Relaxed structures: P63/mmc PdTe(10-10) on Pmc21 AlGaN2(100) [wurtzite (11-20)]

5 cells of PdTe(10-10) on 4 of AlGaN2(100), with [0001] along [010]; the film is strained by −2.4% and −4.8% in the plane and +4.7% along its normal. The learned potential PET-MAD placed the film on the substrate, for up to three pairs of terminations. DFT then relaxed up to 6 Å on each side of the interface, with the rest of the substrate held and the rest of the film rigid, and the same atoms of each slab alone.

The interface (48 Al, 48 Ga, 96 N, 40 Pd and 40 Te atoms), relaxed in r2SCAN+rVV10:
272
Lattice="0 5.4351 0 -20.351 0 0 0 0 46.08" pbc="T T F"
N -19.735 0.947 6.625
N -14.648 0.947 6.625
N -9.56 0.947 6.625
N -4.472 0.947 6.625
N -17.193 4.485 6.625
N -12.105 4.485 6.625
N -7.017 4.485 6.625
N -1.929 4.485 6.625
Ga -17.927 0.736 6.805
Ga -12.839 0.736 6.805
Ga -7.752 0.736 6.805
Ga -2.664 0.736 6.805
Ga -15.383 4.695 6.804
Ga -10.296 4.695 6.804
Ga -5.208 4.695 6.804
Ga -0.12 4.695 6.804
Al -20.347 1.836 8.133
Al -15.259 1.836 8.133
Al -10.171 1.836 8.133
Al -5.084 1.836 8.133
Al -17.806 3.597 8.131
Al -12.718 3.597 8.131
Al -7.631 3.597 8.131
Al -2.543 3.597 8.131
N -17.148 1.845 8.157
N -12.06 1.845 8.157
N -6.972 1.845 8.157
N -1.884 1.845 8.157
N -19.695 3.588 8.158
N -14.607 3.588 8.158
N -9.519 3.588 8.158
N -4.431 3.588 8.158
N -19.772 0.953 9.735
N -14.685 0.953 9.735
N -9.597 0.953 9.735
N -4.509 0.953 9.735
N -17.229 4.481 9.734
N -12.142 4.481 9.734
N -7.054 4.481 9.734
N -1.966 4.481 9.734
Ga -17.81 0.906 9.758
Ga -12.723 0.906 9.758
Ga -7.635 0.906 9.758
Ga -2.547 0.906 9.758
Ga -15.268 4.528 9.758
Ga -10.18 4.528 9.758
Ga -5.092 4.528 9.758
Ga -0.004 4.528 9.758
N -17.157 1.85 11.308
Al -15.265 1.818 11.309
N -12.069 1.85 11.308
Al -10.177 1.818 11.309
N -6.981 1.85 11.308
Al -5.089 1.818 11.309
N -1.894 1.85 11.308
Al -0.002 1.818 11.309
N -19.702 3.585 11.308
Al -17.81 3.617 11.309
N -14.614 3.585 11.308
Al -12.722 3.617 11.309
N -9.526 3.585 11.308
Al -7.634 3.617 11.309
N -4.438 3.585 11.308
Al -2.546 3.617 11.309
N -19.77 0.944 12.877
Ga -17.809 0.915 12.877
N -14.683 0.944 12.877
Ga -12.721 0.915 12.877
N -9.595 0.944 12.877
Ga -7.634 0.915 12.877
N -4.507 0.944 12.877
Ga -2.546 0.915 12.877
N -17.227 4.491 12.877
Ga -15.265 4.52 12.877
N -12.139 4.491 12.877
Ga -10.178 4.52 12.877
N -7.051 4.491 12.877
Ga -5.09 4.52 12.877
N -1.963 4.491 12.877
Ga -0.002 4.52 12.877
Al -15.263 1.816 14.448
Al -10.176 1.816 14.448
Al -5.088 1.816 14.448
Al 0 1.816 14.448
N -17.152 1.854 14.448
N -12.064 1.854 14.448
N -6.976 1.854 14.448
N -1.889 1.854 14.448
N -19.696 3.581 14.448
Al -17.807 3.619 14.448
N -14.608 3.581 14.448
Al -12.719 3.619 14.448
N -9.52 3.581 14.448
Al -7.632 3.619 14.448
N -4.433 3.581 14.448
Al -2.544 3.619 14.448
N -19.77 0.944 16.018
Ga -17.809 0.915 16.018
N -14.683 0.944 16.018
Ga -12.721 0.915 16.018
N -9.595 0.944 16.018
Ga -7.634 0.915 16.018
N -4.507 0.944 16.018
Ga -2.546 0.915 16.018
N -17.227 4.491 16.018
Ga -15.265 4.52 16.018
N -12.139 4.491 16.018
Ga -10.178 4.52 16.018
N -7.051 4.491 16.018
Ga -5.09 4.52 16.018
N -1.963 4.491 16.018
Ga -0.002 4.52 16.018
Al -15.263 1.816 17.589
Al -10.176 1.816 17.589
Al -5.088 1.816 17.589
Al 0 1.816 17.589
N -17.152 1.854 17.589
N -12.064 1.854 17.589
N -6.976 1.854 17.589
N -1.889 1.854 17.589
N -19.696 3.581 17.589
Al -17.807 3.619 17.589
N -14.608 3.581 17.589
Al -12.719 3.619 17.589
N -9.52 3.581 17.589
Al -7.632 3.619 17.589
N -4.433 3.581 17.589
Al -2.544 3.619 17.589
Ga -12.721 0.913 19.149
N -1.961 4.498 19.149
N -19.764 0.933 19.161
Ga -17.809 0.906 19.151
N -14.678 0.939 19.165
N -9.589 0.942 19.151
Ga -7.63 0.922 19.166
N -4.504 0.945 19.16
Ga -2.544 0.916 19.154
N -17.219 4.489 19.155
Ga -15.263 4.516 19.161
N -12.132 4.497 19.158
Ga -10.169 4.524 19.154
N -7.047 4.497 19.169
Ga -5.092 4.525 19.153
Ga -0.003 4.514 19.16
N -17.15 1.834 20.731
Al -15.259 1.814 20.735
Al -10.158 1.824 20.712
Al -5.094 1.828 20.719
Al 0.001 1.805 20.731
N -12.058 1.854 20.726
N -6.981 1.857 20.736
N -1.887 1.853 20.709
N -19.696 3.572 20.72
Al -17.809 3.602 20.711
N -14.607 3.582 20.727
Al -12.721 3.619 20.716
N -9.517 3.593 20.715
Al -7.628 3.63 20.75
N -4.432 3.595 20.738
Al -2.533 3.621 20.712
N -19.758 0.904 22.319
Ga -17.817 0.879 22.281
N -14.671 0.926 22.324
Ga -12.725 0.902 22.261
N -9.594 0.937 22.276
Ga -2.523 0.932 22.309
N -4.482 0.964 22.295
Ga -20.338 4.487 22.331
N -17.208 4.469 22.279
Ga -15.256 4.502 22.338
N -12.12 4.493 22.297
Ga -10.155 4.519 22.312
N -7.038 4.523 22.347
N -1.95 4.517 22.265
Ga -5.096 4.555 22.281
Ga -7.623 0.945 22.36
Al -15.269 1.897 23.833
Al -10.166 1.877 23.788
N -6.929 1.912 23.849
Al -5.138 1.873 23.793
N -1.873 1.891 23.803
Al -0.061 1.881 23.793
N -19.652 3.515 23.827
Al -17.859 3.552 23.785
N -14.596 3.557 23.846
Al -12.802 3.6 23.791
N -9.513 3.559 23.809
Al -2.482 3.577 23.783
N -17.121 1.813 23.854
N -12.057 1.851 23.884
Al -7.69 3.55 23.856
N -4.365 3.626 23.898
Te -12.928 0.545 25.425
Te -17.351 0.252 25.53
Te -4.987 4.985 25.485
Te -1.186 5.138 25.714
Te -9.301 0.255 25.772
Pd -15.147 1.455 26.527
Pd -7.214 4.124 26.464
Pd -19.465 1.256 26.686
Pd -3.141 1.099 26.934
Pd -11.29 4.293 26.861
Pd -15.555 4.199 26.97
Pd -7.338 1.427 27.063
Pd -3.149 3.848 27.098
Pd -19.595 3.968 27.107
Pd -11.255 1.567 27.198
Te -17.449 2.755 28.019
Te -13.366 3.041 27.989
Te -5.166 2.446 28.115
Te -1.133 2.454 28.128
Te -9.232 2.929 28.123
Te -15.305 0.108 29.355
Te -19.372 5.368 29.424
Te -7.155 5.416 29.394
Te -11.26 0.102 29.518
Te -3.097 5.277 29.505
Pd -17.361 1.385 30.639
Pd -9.132 1.403 30.617
Pd -17.267 4.088 30.592
Pd -13.313 4.086 30.592
Pd -5.093 1.294 30.665
Pd -1.083 1.296 30.678
Pd -5.176 4.002 30.691
Pd -1.009 4.001 30.667
Pd -9.224 4.108 30.686
Pd -13.283 1.382 30.754
Te -19.375 2.704 31.945
Te -15.305 2.704 31.945
Te -11.234 2.704 31.945
Te -7.164 2.704 31.945
Te -3.094 2.704 31.945
Te -17.34 5.421 33.17
Te -13.269 5.421 33.17
Te -9.199 5.421 33.17
Te -5.129 5.421 33.17
Te -1.059 5.421 33.17
Pd -19.375 1.339 34.44
Pd -15.304 1.339 34.44
Pd -11.234 1.339 34.44
Pd -7.164 1.339 34.44
Pd -3.094 1.339 34.44
Pd -19.375 4.063 34.443
Pd -15.304 4.063 34.443
Pd -11.234 4.063 34.443
Pd -7.164 4.063 34.443
Pd -3.094 4.063 34.443
Te -17.338 2.698 35.677
Te -13.268 2.698 35.677
Te -9.197 2.698 35.677
Te -5.127 2.698 35.677
Te -1.057 2.698 35.677
Te -19.367 5.409 37.052
Te -15.297 5.409 37.052
Te -11.226 5.409 37.052
Te -7.156 5.409 37.052
Te -3.086 5.409 37.052
Pd -17.331 1.348 38.18
Pd -13.261 1.348 38.18
Pd -9.191 1.348 38.18
Pd -5.121 1.348 38.18
Pd -1.05 1.348 38.18
Pd -17.329 4.035 38.19
Pd -13.259 4.035 38.19
Pd -9.188 4.035 38.19
Pd -5.118 4.035 38.19
Pd -1.048 4.035 38.19
Te -19.364 2.69 39.476
Te -15.294 2.69 39.476
Te -11.224 2.69 39.476
Te -7.154 2.69 39.476
Te -3.083 2.69 39.476

The strained slab of P63/mmc PdTe(10-10) alone (40 Pd and 40 Te atoms), relaxed in r2SCAN+rVV10:
80
Lattice="0 5.4351 0 -20.351 0 0 0 0 26.88" pbc="T T F"
Te -17.313 5.426 6.548
Te -13.242 5.424 6.548
Te -9.172 5.423 6.548
Te -5.102 5.423 6.548
Te -1.032 5.427 6.548
Pd -19.347 1.347 7.824
Pd -15.276 1.344 7.828
Pd -11.208 1.342 7.829
Pd -7.137 1.343 7.826
Pd -3.065 1.345 7.824
Pd -19.348 4.077 7.834
Pd -15.279 4.073 7.829
Pd -11.206 4.071 7.829
Pd -7.136 4.072 7.832
Pd -3.069 4.075 7.834
Te -17.313 2.71 8.944
Te -13.243 2.709 8.944
Te -9.173 2.707 8.944
Te -5.103 2.706 8.944
Te -1.032 2.708 8.944
Te -19.352 5.429 10.337
Te -15.282 5.43 10.336
Te -11.212 5.429 10.337
Te -7.142 5.426 10.337
Te -3.072 5.427 10.337
Pd -13.248 1.362 11.547
Pd -9.178 1.36 11.547
Pd -5.109 1.358 11.548
Pd -1.04 1.367 11.537
Pd -17.318 4.063 11.544
Pd -5.106 4.065 11.55
Pd -17.319 1.356 11.553
Pd -13.249 4.068 11.55
Pd -9.179 4.066 11.55
Pd -1.036 4.074 11.56
Te -19.354 2.715 12.829
Te -15.284 2.715 12.829
Te -11.214 2.715 12.829
Te -7.143 2.715 12.829
Te -3.073 2.715 12.829
Te -17.319 5.432 14.054
Te -13.248 5.432 14.054
Te -9.178 5.432 14.054
Te -5.108 5.432 14.054
Te -1.038 5.432 14.054
Pd -19.354 1.35 15.324
Pd -15.284 1.35 15.324
Pd -11.213 1.35 15.324
Pd -7.143 1.35 15.324
Pd -3.073 1.35 15.324
Pd -19.354 4.075 15.327
Pd -15.283 4.075 15.327
Pd -11.213 4.075 15.327
Pd -7.143 4.075 15.327
Pd -3.073 4.075 15.327
Te -17.317 2.709 16.561
Te -13.247 2.709 16.561
Te -9.177 2.709 16.561
Te -5.106 2.709 16.561
Te -1.036 2.709 16.561
Te -19.346 5.421 17.936
Te -15.276 5.421 17.936
Te -11.206 5.421 17.936
Te -7.135 5.421 17.936
Te -3.065 5.421 17.936
Pd -17.31 1.359 19.064
Pd -13.24 1.359 19.064
Pd -9.17 1.359 19.064
Pd -5.1 1.359 19.064
Pd -1.03 1.359 19.064
Pd -17.308 4.046 19.073
Pd -13.238 4.046 19.073
Pd -9.168 4.046 19.073
Pd -5.097 4.046 19.073
Pd -1.027 4.046 19.073
Te -19.343 2.701 20.36
Te -15.273 2.701 20.36
Te -11.203 2.701 20.36
Te -7.133 2.701 20.36
Te -3.062 2.701 20.36

The interface (48 Al, 48 Ga, 96 N, 40 Pd and 40 Te atoms), relaxed in r2SCAN+rVV10:
272
Lattice="0 5.4351 0 -20.351 0 0 0 0 46.08" pbc="T T F"
N -17.117 1.844 6.578
N -12.029 1.844 6.578
N -6.941 1.844 6.578
N -1.853 1.844 6.578
N -19.662 3.591 6.579
N -14.574 3.591 6.579
N -9.486 3.591 6.579
N -4.398 3.591 6.579
Al -15.357 1.993 6.79
Al -10.269 1.993 6.79
Al -5.181 1.993 6.79
Al -0.094 1.993 6.79
Al -17.902 3.441 6.793
Al -12.814 3.441 6.793
Al -7.726 3.441 6.793
Al -2.639 3.441 6.793
N -19.754 0.937 8.146
Ga -17.797 0.9 8.095
N -14.666 0.937 8.146
Ga -12.71 0.9 8.095
N -9.578 0.937 8.146
Ga -7.622 0.9 8.095
N -4.49 0.937 8.146
Ga -2.534 0.9 8.095
Ga -20.341 4.534 8.096
N -17.211 4.497 8.148
Ga -15.253 4.534 8.096
N -12.123 4.497 8.148
Ga -10.166 4.534 8.096
N -7.035 4.497 8.148
Ga -5.078 4.534 8.096
N -1.947 4.497 8.148
Al -20.348 1.819 9.737
N -17.156 1.841 9.713
Al -15.261 1.819 9.737
N -12.069 1.841 9.713
Al -10.173 1.819 9.737
N -6.981 1.841 9.713
Al -5.085 1.819 9.737
N -1.893 1.841 9.713
N -19.701 3.593 9.712
Al -17.805 3.615 9.738
N -14.613 3.593 9.712
Al -12.718 3.615 9.738
N -9.526 3.593 9.712
Al -7.63 3.615 9.738
N -4.438 3.593 9.712
Al -2.542 3.615 9.738
N -19.763 0.94 11.29
Ga -17.804 0.913 11.287
N -14.675 0.94 11.29
Ga -12.716 0.913 11.287
N -9.587 0.94 11.29
Ga -7.629 0.913 11.287
N -4.5 0.94 11.29
Ga -2.541 0.913 11.287
Ga -20.348 4.521 11.286
N -17.219 4.494 11.29
Ga -15.26 4.521 11.286
N -12.131 4.494 11.29
Ga -10.172 4.521 11.286
N -7.043 4.494 11.29
Ga -5.084 4.521 11.286
N -1.955 4.494 11.29
Al -15.263 1.816 12.855
Al -10.176 1.816 12.855
Al -5.088 1.816 12.855
Al 0 1.816 12.855
N -17.152 1.854 12.855
N -12.064 1.854 12.855
N -6.976 1.854 12.855
N -1.889 1.854 12.855
N -19.696 3.581 12.855
Al -17.807 3.619 12.855
N -14.608 3.581 12.855
Al -12.719 3.619 12.855
N -9.52 3.581 12.855
Al -7.632 3.619 12.855
N -4.433 3.581 12.855
Al -2.544 3.619 12.855
N -19.77 0.944 14.426
Ga -17.809 0.915 14.426
N -14.683 0.944 14.426
Ga -12.721 0.915 14.426
N -9.595 0.944 14.426
Ga -7.634 0.915 14.426
N -4.507 0.944 14.426
Ga -2.546 0.915 14.426
N -17.227 4.491 14.426
Ga -15.265 4.52 14.426
N -12.139 4.491 14.426
Ga -10.178 4.52 14.426
N -7.051 4.491 14.426
Ga -5.09 4.52 14.426
N -1.963 4.491 14.426
Ga -0.002 4.52 14.426
Al -15.263 1.816 15.997
Al -10.176 1.816 15.997
Al -5.088 1.816 15.997
Al 0 1.816 15.997
N -17.152 1.854 15.997
N -12.064 1.854 15.997
N -6.976 1.854 15.997
N -1.889 1.854 15.997
N -19.696 3.581 15.997
Al -17.807 3.619 15.997
N -14.608 3.581 15.997
Al -12.719 3.619 15.997
N -9.52 3.581 15.997
Al -7.632 3.619 15.997
N -4.433 3.581 15.997
Al -2.544 3.619 15.997
N -19.77 0.944 17.567
Ga -17.809 0.915 17.567
N -14.683 0.944 17.567
Ga -12.721 0.915 17.567
N -9.595 0.944 17.567
Ga -7.634 0.915 17.567
N -4.507 0.944 17.567
Ga -2.546 0.915 17.567
N -17.227 4.491 17.567
Ga -15.265 4.52 17.567
N -12.139 4.491 17.567
Ga -10.178 4.52 17.567
N -7.051 4.491 17.567
Ga -5.09 4.52 17.567
N -1.963 4.491 17.567
Ga -0.002 4.52 17.567
Al -20.344 1.821 19.133
Al -15.265 1.82 19.139
Al -10.178 1.814 19.133
N -6.976 1.845 19.138
Al -5.087 1.815 19.137
N -12.069 1.853 19.133
N -1.888 1.852 19.142
N -19.699 3.588 19.135
Al -17.807 3.622 19.139
N -14.611 3.589 19.143
Al -12.72 3.619 19.131
N -9.518 3.579 19.143
Al -7.629 3.611 19.135
N -4.433 3.586 19.15
Al -2.542 3.619 19.135
N -17.154 1.851 19.152
Ga -17.803 0.924 20.74
Ga -12.712 0.914 20.7
N -9.59 0.931 20.687
Ga -7.638 0.897 20.697
N -4.5 0.943 20.699
Ga -2.55 0.913 20.699
N -19.761 0.951 20.692
N -14.677 0.952 20.72
Ga -20.335 4.532 20.702
N -17.227 4.499 20.701
Ga -15.277 4.534 20.701
N -12.13 4.497 20.682
Ga -10.176 4.513 20.711
N -7.041 4.478 20.711
Ga -5.083 4.522 20.725
N -1.953 4.496 20.71
Al -20.328 1.815 22.281
Al -10.16 1.791 22.282
N -6.963 1.824 22.27
Al -5.081 1.801 22.297
N -17.134 1.88 22.335
Al -15.261 1.851 22.269
N -12.05 1.878 22.253
N -1.871 1.851 22.286
N -9.502 3.548 22.302
N -19.692 3.581 22.266
Al -17.795 3.643 22.309
N -14.589 3.608 22.282
Al -12.703 3.639 22.273
Al -7.628 3.583 22.264
N -4.42 3.567 22.318
Al -2.541 3.605 22.252
N -19.741 0.91 23.764
Ga -12.637 0.884 23.8
N -9.541 0.863 23.76
Ga -7.689 0.864 23.801
N -4.476 0.905 23.784
Ga -2.625 0.908 23.784
N -12.107 4.547 23.751
N -6.999 4.473 23.817
N -1.922 4.513 23.839
Ga -20.312 4.577 23.808
N -17.168 4.57 23.778
Ga -15.323 4.561 23.796
Ga -10.244 4.585 23.762
Ga -5.088 4.599 23.843
Ga -17.862 0.862 23.867
N -14.585 0.966 23.855
Te -2.747 3.274 25.44
Te -15.168 2.256 25.5
Te -7.198 2.96 25.552
Te -11.36 2.393 25.749
Te -19.477 3.026 25.811
Pd -17.416 1.399 26.439
Pd -4.981 4.209 26.492
Pd -9.277 3.966 26.758
Pd -1.097 1.612 26.905
Pd -5.381 1.523 26.998
Pd -13.309 3.791 26.974
Pd -13.328 1.106 27.11
Pd -17.501 4.144 27.111
Pd -9.416 1.249 27.151
Pd -1.086 4.317 27.213
Te -7.255 0.041 28.035
Te -3.192 0.347 27.999
Te -19.398 0.232 28.143
Te -15.326 5.151 28.153
Te -11.305 5.164 28.16
Te -17.326 2.697 29.426
Te -5.121 2.844 29.38
Te -13.263 2.55 29.523
Te -9.187 2.661 29.459
Te -1.079 2.838 29.537
Pd -7.075 1.38 30.619
Pd -3.127 1.379 30.613
Pd -19.297 4.128 30.65
Pd -15.347 1.28 30.703
Pd -11.174 1.284 30.69
Pd -19.4 1.399 30.71
Pd -15.251 4.007 30.7
Pd -11.259 4.013 30.708
Pd -7.177 4.114 30.665
Pd -3.099 4.111 30.781
Te -17.331 5.428 31.97
Te -13.26 5.428 31.97
Te -9.19 5.428 31.97
Te -5.12 5.428 31.97
Te -1.05 5.428 31.97
Te -19.365 2.71 33.195
Te -15.295 2.71 33.195
Te -11.225 2.71 33.195
Te -7.155 2.71 33.195
Te -3.084 2.71 33.195
Pd -17.33 1.353 34.468
Pd -13.26 1.353 34.468
Pd -9.19 1.353 34.468
Pd -5.12 1.353 34.468
Pd -1.049 1.353 34.468
Pd -17.33 4.063 34.465
Pd -13.26 4.063 34.465
Pd -9.19 4.063 34.465
Pd -5.12 4.063 34.465
Pd -1.049 4.063 34.465
Te -19.364 5.422 35.703
Te -15.293 5.422 35.703
Te -11.223 5.422 35.703
Te -7.153 5.422 35.703
Te -3.083 5.422 35.703
Te -17.323 2.698 37.077
Te -13.252 2.698 37.077
Te -9.182 2.698 37.077
Te -5.112 2.698 37.077
Te -1.042 2.698 37.077
Pd -19.355 1.324 38.215
Pd -15.284 1.324 38.215
Pd -11.214 1.324 38.215
Pd -7.144 1.324 38.215
Pd -3.074 1.324 38.215
Pd -19.357 4.072 38.205
Pd -15.287 4.072 38.205
Pd -11.217 4.072 38.205
Pd -7.146 4.072 38.205
Pd -3.076 4.072 38.205
Te -17.32 5.414 39.501
Te -13.25 5.414 39.501
Te -9.179 5.414 39.501
Te -5.109 5.414 39.501
Te -1.039 5.414 39.501
